Relaxed surfaces of PAgCu2Se4 (Pmn21)

Miller indices refer to the conventional cell with roughly a = 7.8 Å, b = 6.8 Å, c = 6.5 Å. A slab's termination, or an adsorbate's site, needn't be the most stable one. Unless it was free, the lattice is the bulk crystal's, which may come from another functional.

A (010) slab (4 Ag, 8 Cu, 4 P and 16 Se atoms), relaxed in r2SCAN:
32
Lattice="6.5032 0 0 0 8.0569 0 0 0 25.5784" pbc="T T F"
Se 4.116 2.214 7.187
Se 4.116 5.843 7.187
Se 1.072 4.028 7.694
Cu 6.286 2.124 8.046
Cu 6.286 5.933 8.046
P 3.324 4.028 8.202
Ag 3.361 0 8.477
Se 0.692 0 8.584
Ag 0.028 4.028 10.188
Se 3.869 4.028 10.42
P 0.023 0 10.731
Se 4.275 0 10.965
Cu 3.211 2.053 11.592
Cu 3.211 6.004 11.592
Se 0.815 1.867 11.714
Se 0.815 6.19 11.714
Se 4.066 2.161 13.864
Se 4.066 5.896 13.864
Cu 6.462 1.975 13.986
Cu 6.462 6.082 13.986
Se 1.023 4.028 14.614
P 3.275 4.028 14.848
Se 0.618 0 15.158
Ag 3.28 0 15.39
Se 3.944 4.028 16.994
Ag 0.109 4.028 17.101
P 0.072 0 17.376
Cu 3.035 1.904 17.533
Cu 3.035 6.152 17.533
Se 4.323 0 17.885
Se 0.864 1.814 18.391
Se 0.864 6.242 18.391

A (120) slab (8 Ag, 16 Cu, 8 P and 32 Se atoms), relaxed in r2SCAN:
64
Lattice="6.5032 0 0 0 17.4325 0 0 0 27.6664" pbc="T T F"
Se 4.27 4.261 7.202
Se 0.508 7.111 7.543
Cu 6.445 4.857 7.994
Ag 2.853 6.22 8.081
Se 1.142 2.888 8.34
Se 4.189 0.967 8.664
P 3.404 3.027 8.832
Cu 6.364 1.316 9.458
Se 4.206 8.012 9.536
P 6.497 7.864 9.57
Se 0.777 9.948 9.798
Se 4.126 14.399 10.235
Cu 2.986 9.75 10.5
Ag 0.047 3.9 10.639
Ag 3.396 16.886 10.696
Se 3.875 4.035 10.831
Se 0.74 17.04 10.846
Cu 3.195 6.389 10.989
Cu 6.238 14.923 11.073
Se 0.786 6.473 11.177
Se 1.068 13.066 11.546
Cu 0.091 10.899 11.899
Se 4.184 11.167 11.887
P 3.297 13.262 11.951
Cu 3.243 2.718 12.711
P 0.034 0.488 12.795
Se 4.284 0.575 12.918
Se 0.839 2.583 12.906
Se 4.058 7.062 13.188
Cu 6.446 7.248 13.292
Se 0.644 9.505 13.726
Ag 0.033 14.096 13.783
Ag 3.285 9.598 13.883
Se 3.895 14.189 13.94
Cu 3.194 16.445 14.374
Se 0.807 16.632 14.478
Se 1.033 5.686 14.748
Se 4.091 3.679 14.761
P 3.286 5.774 14.872
Cu 6.495 3.544 14.955
P 0.045 10.432 15.716
Se 0.933 12.527 15.779
Cu 3.342 12.794 15.767
Se 4.32 10.628 16.121
Se 4.037 17.221 16.49
Cu 2.986 8.771 16.594
Cu 6.446 17.305 16.677
Se 0.624 2.227 16.835
Se 3.992 6.653 16.82
Ag 3.299 2.362 17.027
Ag 0.144 6.808 16.971
Cu 6.238 13.944 17.166
Se 0.874 9.294 17.432
Se 4.029 13.746 17.869
Se 0.955 15.682 18.13
P 3.245 15.83 18.096
Cu 3.113 4.946 18.208
P 0.152 3.234 18.834
Se 0.937 5.295 19.003
Se 4.393 3.373 19.326
Ag 6.105 0.041 19.586
Cu 3.194 1.405 19.673
Se 3.76 16.583 20.123
Se 1.019 2.001 20.464

A (230) slab (12 Ag, 24 Cu, 12 P and 48 Se atoms), relaxed in r2SCAN with the first 48 atoms held:
96
Lattice="6.5032 0 0 0 27.5894 0 0 0 27.9005" pbc="T T F"
Cu 6.465 10.98 11.126
P 0.02 17.911 11.132
Se 4.08 24.572 11.085
Cu 6.465 24.821 11.1
Se 0.829 20.019 11.166
Se 0.622 27.126 11.165
Ag 3.25 27.123 11.161
Se 4.268 18.03 11.349
Se 1.016 23.354 12.667
Se 4.08 21.365 12.85
Cu 3.214 2.815 12.89
Se 3.874 14.259 12.851
Ag 6.502 14.261 12.855
Cu 3.214 16.563 12.916
Se 0.829 16.812 12.931
P 3.272 23.473 12.883
Se 4.08 7.248 13.027
Cu 6.465 7.497 13.043
P 0.02 0.587 13.075
Se 0.829 2.695 13.109
Se 0.622 9.802 13.107
Ag 3.25 9.799 13.104
Cu 6.465 21.245 13.068
Se 4.268 0.706 13.291
Se 1.016 6.03 14.609
Se 4.08 4.041 14.792
P 3.272 6.149 14.826
Cu 3.214 13.08 14.832
Se 3.874 24.524 14.793
Ag 6.502 24.526 14.797
Cu 3.214 26.829 14.858
Se 0.829 27.077 14.874
Cu 6.465 3.921 15.01
P 0.02 10.852 15.017
Se 4.08 17.514 14.969
Cu 6.465 17.762 14.985
Se 0.622 20.067 15.05
Ag 3.25 20.065 15.046
Se 0.829 12.96 15.051
Se 4.268 10.972 15.233
Se 1.016 16.295 16.552
Se 3.874 7.2 16.735
Ag 6.502 7.202 16.739
Se 4.08 14.307 16.734
Cu 3.214 9.505 16.8
Se 0.829 9.753 16.816
P 3.272 16.414 16.768
Cu 3.214 23.346 16.775
Se 4.234 3.851 7.229
Se 0.455 6.724 7.285
Ag 2.788 5.873 7.857
Cu 6.396 4.538 7.957
Se 1.1 2.634 8.488
Se 4.121 0.724 8.972
P 3.361 2.798 8.98
Se 4.137 14.192 9.148
P 6.455 7.65 9.243
Se 4.163 7.699 9.225
Se 0.701 9.749 9.195
Se 0.509 16.974 9.193
Cu 6.298 1.17 9.691
Cu 2.913 9.555 9.829
Ag 2.922 16.357 9.846
Cu 6.278 14.848 9.875
Se 1.021 13.054 10.641
Ag 0.034 3.825 10.717
Se 3.861 3.959 10.889
Cu 3.17 6.326 10.914
P 3.268 13.212 10.94
Se 0.757 6.453 11.004
Se 4.119 11.127 11.004
Cu 3.036 19.918 11.484
Cu 6.288 14.408 16.417
Se 4.009 0.283 16.897
Se 0.867 23.198 16.896
Cu 6.422 0.411 16.986
Se 0.609 2.777 17.012
P 0.016 21.114 16.96
Ag 3.286 2.911 17.183
Se 4.272 21.271 17.259
Cu 3.026 19.478 18.026
Ag 6.174 17.968 18.054
Cu 6.165 24.77 18.072
Cu 3.046 5.566 18.209
Se 3.761 17.352 18.708
Se 3.953 24.577 18.706
Se 0.911 26.626 18.676
P 3.203 26.676 18.658
Se 0.886 20.133 18.752
P 0.109 3.938 18.921
Se 0.87 6.012 18.929
Se 4.352 4.102 19.413
Cu 3.144 2.198 19.943
Ag 6.039 0.863 20.043
Se 3.707 0.012 20.615
Se 0.982 2.885 20.671
